Relaxed crystal structures

CsMgF3 (Pm-3m), relaxed in PBE0:
{"group": "Pm-3m", "cell": {"a": 4.208}, "sites": [["Cs", "1a", 0, 0, 0], ["Mg", "1b", 0.5, 0.5, 0.5], ["F", "3c", 0, 0.5, 0.5]]}

Cs2GeF6 (Fm-3m), relaxed in PBE0:
{"group": "Fm-3m", "cell": {"a": 9.121}, "sites": [["Cs", "8c", 0.25, 0.25, 0.25], ["Ge", "4a", 0, 0, 0], ["F", "24e", 0.1979, 0, 0]]}

Cs2ZrF6 (P-3m1), relaxed in PBE0:
{"group": "P-3m1", "cell": {"a": 6.481, "c": 5.08}, "sites": [["Cs", "2d", "1/3", "2/3", 0.6922], ["Zr", "1a", 0, 0, 0], ["F", "6i", 0.1497, 0.8503, 0.2182]]}

CsSbF6 (R-3), relaxed in PBE0:
{"group": "R-3", "cell": {"a": 8.112, "c": 8.378}, "sites": [["Cs", "3b", 0, 0, 0.5], ["Sb", "3a", 0, 0, 0], ["F", "18f", 0.1392, 0.2149, 0.1323]]}

CsSbF6 (F-43m), relaxed in PBE0:
{"group": "F-43m", "cell": {"a": 9.445}, "sites": [["Cs", "4c", 0.25, 0.25, 0.25], ["Sb", "4a", 0, 0, 0], ["F", "24f", 0.2001, 0, 0]]}

CsWF7 (R3m), relaxed in PBE0:
{"group": "R3m", "cell": {"a": 8.055, "c": 9.201}, "sites": [["Cs", "3a", 0, 0, 0.729], ["W", "3a", 0, 0, 0.2689], ["F", "3a", 0, 0, 0.0645], ["F", "9b", 0.2034, 0.7966, -0.1134], ["F", "9b", 0.7685, 0.2315, 0.7402]]}

CsSbF6 (P3m1), relaxed in PBE0:
{"group": "P3m1", "cell": {"a": 6.238, "c": 5.604}, "sites": [["Cs", "1b", "1/3", "2/3", 0.63], ["Sb", "1a", 0, 0, 0.0302], ["F", "3d", 0.1439, 0.8561, 0.221], ["F", "3d", 0.8582, 0.1418, 0.8318]]}

CsBiF6 (P3m1), relaxed in PBE0:
{"group": "P3m1", "cell": {"a": 6.325, "c": 5.711}, "sites": [["Cs", "1b", "1/3", "2/3", 0.635], ["Bi", "1a", 0, 0, 0.037], ["F", "3d", 0.15, 0.85, 0.2331], ["F", "3d", 0.8534, 0.1466, 0.8303]]}

CsAsF6 (P3m1), relaxed in PBE0:
{"group": "P3m1", "cell": {"a": 6.063, "c": 5.46}, "sites": [["Cs", "1b", "1/3", "2/3", 0.63], ["As", "1a", 0, 0, 0.0236], ["F", "3d", 0.1356, 0.8644, 0.204], ["F", "3d", 0.8655, 0.1345, 0.8377]]}

CsNbF6 (R-3), relaxed in PBE0:
{"group": "R-3", "cell": {"a": 8.162, "c": 8.412}, "sites": [["Cs", "3b", 0, 0, 0.5], ["Nb", "3a", 0, 0, 0], ["F", "18f", 0.1227, 0.2168, 0.1321]]}

CsNbF6 (P3m1), relaxed in PBE0:
{"group": "P3m1", "cell": {"a": 6.248, "c": 5.615}, "sites": [["Cs", "1b", "1/3", "2/3", 0.63], ["Nb", "1a", 0, 0, 0.0317], ["F", "3d", 0.1448, 0.8552, 0.2211], ["F", "3d", 0.8587, 0.1413, 0.8313]]}

CsHfF5 (P4/mmm), relaxed in PBE0:
{"group": "P4/mmm", "cell": {"a": 6.136, "c": 4.156}, "sites": [["Cs", "1d", 0.5, 0.5, 0.5], ["Hf", "1a", 0, 0, 0], ["F", "1b", 0, 0, 0.5], ["F", "4j", 0.2276, 0.2276, 0]]}

CsTaF6 (P3m1), relaxed in PBE0:
{"group": "P3m1", "cell": {"a": 6.259, "c": 5.635}, "sites": [["Cs", "1b", "1/3", "2/3", 0.63], ["Ta", "1a", 0, 0, 0.0338], ["F", "3d", 0.145, 0.855, 0.2238], ["F", "3d", 0.8583, 0.1417, 0.8334]]}

CsSnF5 (P4/mmm), relaxed in PBE0:
{"group": "P4/mmm", "cell": {"a": 6.06, "c": 4.129}, "sites": [["Cs", "1d", 0.5, 0.5, 0.5], ["Sn", "1a", 0, 0, 0], ["F", "1b", 0, 0, 0.5], ["F", "4j", 0.226, 0.226, 0]]}

CsHfF5 (Amm2), relaxed in PBE0:
{"group": "Amm2", "cell": {"a": 4.169, "b": 6.467, "c": 12.81}, "sites": [["Cs", "2b", 0.5, 0, 0.2607], ["Hf", "2a", 0, 0, -0.0228], ["F", "2b", 0.5, 0, -0.0249], ["F", "4d", 0, 0.2026, 0.0914], ["F", "4d", 0, 0.2224, 0.8706]]}

CsHfF5 (Cmm2), relaxed in PBE0:
{"group": "Cmm2", "cell": {"a": 5.566, "b": 6.15, "c": 7.174}, "sites": [["Cs", "2b", 0, 0.5, 0.404], ["Hf", "2a", 0, 0, -0.0473], ["F", "4c", 0.25, 0.25, 0.0235], ["F", "2a", 0, 0, 0.2394], ["F", "4d", 0.2251, 0, 0.7422]]}
